Relaxed structures from a DFT study of C on Si's site next to O on C's site in SiC (P63mc); 4H polytype, on the Si site with 4 C at 1.88 to 1.89 Å and the C site with 4 Si at 1.88 to 1.90 Å

They can include metastable forms, forms that only their symmetry keeps from distorting, and reference structures, such as a clean host or a free molecule. Many lattices were held, and may come from another functional. Learned potentials proposed many of the starting structures, and made any amorphous part.

A supercell with the defect (80 C, 1 O and 79 Si atoms), relaxed in r2SCAN:
160
Lattice="-6.1558 10.6622 0 7.6948 -2.6655 -10.0772 -12.3116 -5.3311 0" pbc="T T T"
Si 0.091 -5.329 -10.065
Si -1.513 -2.679 -10.076
Si -3.076 -0.044 -10.075
Si 0.015 -0.028 -10.076
Si -0.088 5.341 -10.067
Si 1.603 -2.687 -10.04
Si 4.565 -2.677 -10.044
C -3.078 6.026 -9.819
C -3.076 5.401 -8.344
C -6.151 -5.322 -8.187
C -3.068 -5.333 -8.188
C -7.697 -2.661 -8.188
C -4.616 -2.67 -8.186
C -1.539 -2.669 -8.185
C 1.526 -2.637 -8.165
C 4.632 -2.634 -8.169
C -9.239 0.002 -8.191
C -6.152 -0.006 -8.188
C -3.079 -0.012 -8.188
C -0.005 0.007 -8.188
C 3.077 0.013 -8.184
C -10.768 2.667 -8.19
C -7.684 2.665 -8.193
C -4.588 2.671 -8.236
C -1.567 2.674 -8.238
C 1.531 2.674 -8.194
C -6.145 5.334 -8.188
C -0.01 5.337 -8.192
Si -4.614 -6.22 -7.563
Si -6.156 -3.553 -7.555
Si -3.075 -3.557 -7.555
Si 0.005 -3.543 -7.553
Si -7.699 -0.887 -7.556
Si -1.536 -0.894 -7.553
Si 4.62 -0.876 -7.553
Si -9.232 1.778 -7.563
Si -6.147 1.776 -7.574
Si -3.077 1.767 -7.567
Si -0.007 1.785 -7.576
Si 3.074 1.785 -7.554
Si -7.682 4.443 -7.563
Si 1.527 4.449 -7.563
Si -4.573 4.474 -7.625
Si -1.582 4.475 -7.627
Si -3.077 7.128 -7.621
Si -0.006 7.12 -7.561
Si -4.617 -0.901 -7.548
Si 1.536 -0.876 -7.549
C -7.695 -6.211 -5.655
C -6.155 -3.557 -5.653
C -3.079 -3.561 -5.653
C -9.232 -3.545 -5.656
C -10.777 -0.885 -5.668
C -7.692 -0.888 -5.659
C -1.542 -0.89 -5.657
C 1.536 -0.873 -5.655
C -12.315 1.777 -5.666
C -9.229 1.774 -5.668
C -6.142 1.773 -5.675
C -3.08 1.769 -5.674
C -0.011 1.788 -5.678
C -10.771 4.438 -5.664
C -7.689 4.437 -5.665
C -4.602 4.453 -5.71
C -1.562 4.452 -5.709
C -6.163 7.114 -5.655
C -3.085 7.124 -5.679
C -4.615 -0.905 -5.644
Si -4.608 2.677 -5.059
Si -1.549 2.677 -5.057
Si -6.146 5.332 -5.057
Si -0.013 5.329 -5.059
Si -3.082 5.351 -5.062
Si -1.55 7.995 -5.051
Si -9.234 -5.324 -5.035
Si -6.155 -5.337 -5.044
Si -7.688 -2.661 -5.025
Si -4.615 -2.684 -5.018
Si -1.544 -2.663 -5.025
Si -9.233 -0.003 -5.039
Si -6.15 -0.008 -5.025
Si -3.078 -0.009 -5.022
Si -0.005 0.009 -5.038
Si -10.773 2.655 -5.048
Si -7.685 2.658 -5.047
Si 1.536 2.671 -5.042
Si -9.23 5.321 -5.047
Si -4.615 8.004 -5.044
C -10.768 -2.668 -3.151
C -12.319 -0.011 -3.163
C -9.227 -0.01 -3.15
C -10.771 2.646 -3.156
C -7.684 2.646 -3.157
C -13.856 2.657 -3.155
C -4.615 2.67 -3.169
C -1.544 2.665 -3.162
C -6.157 5.327 -3.16
C -3.084 5.332 -3.164
C -9.228 -5.331 -3.144
C -7.673 -2.667 -3.128
C -4.615 -2.721 -3.096
C -6.143 -0.024 -3.133
C -3.086 -0.019 -3.131
C -0.005 0.004 -3.148
C -12.307 5.309 -3.137
C -9.232 5.306 -3.14
C -7.715 7.999 -3.128
C -4.627 8.001 -3.148
Si -10.769 6.161 -2.558
Si -10.772 -4.445 -2.518
Si -7.689 -4.445 -2.52
Si -12.312 -1.786 -2.524
Si -9.219 -1.786 -2.515
Si -13.856 0.878 -2.528
Si -10.771 0.865 -2.526
Si -7.681 0.868 -2.505
Si -4.615 0.895 -2.511
Si -1.547 0.885 -2.508
Si -15.395 3.549 -2.521
Si -12.315 3.519 -2.529
Si -9.226 3.515 -2.529
Si -6.152 3.549 -2.526
Si -3.079 3.557 -2.527
Si -7.694 6.218 -2.528
Si -4.621 6.222 -2.527
Si -6.17 8.887 -2.515
Si -6.117 -1.8 -2.447
Si -3.113 -1.797 -2.446
O -10.772 5.878 -0.755
C -10.757 -4.45 -0.623
C -12.295 -1.788 -0.627
C -9.176 -1.794 -0.622
C -13.854 0.874 -0.629
C -10.765 0.859 -0.628
C -7.674 0.873 -0.615
C -4.615 0.923 -0.629
C -1.549 0.889 -0.618
C -15.4 3.546 -0.624
C -12.312 3.512 -0.632
C -9.235 3.514 -0.634
C -6.161 3.559 -0.628
C -3.075 3.56 -0.629
C -13.791 6.208 -0.628
C -7.751 6.216 -0.634
C -4.637 6.221 -0.629
C -6.209 8.882 -0.622
C -6.001 -1.802 -0.535
C -9.386 8.867 -0.533
Si -10.744 -2.671 -0.001
Si -12.31 -0.016 -0.001
Si -0.014 0.003 -0.001
Si -13.865 2.64 0
Si -4.615 2.676 0
Si -1.537 2.659 -0.003
Si -15.375 5.323 0
Si -12.334 5.252 -0.013
Si -9.208 5.253 -0.016
Si -6.176 5.331 -0.002
Si -3.088 5.328 -0.001
Si -4.649 7.999 -0.002
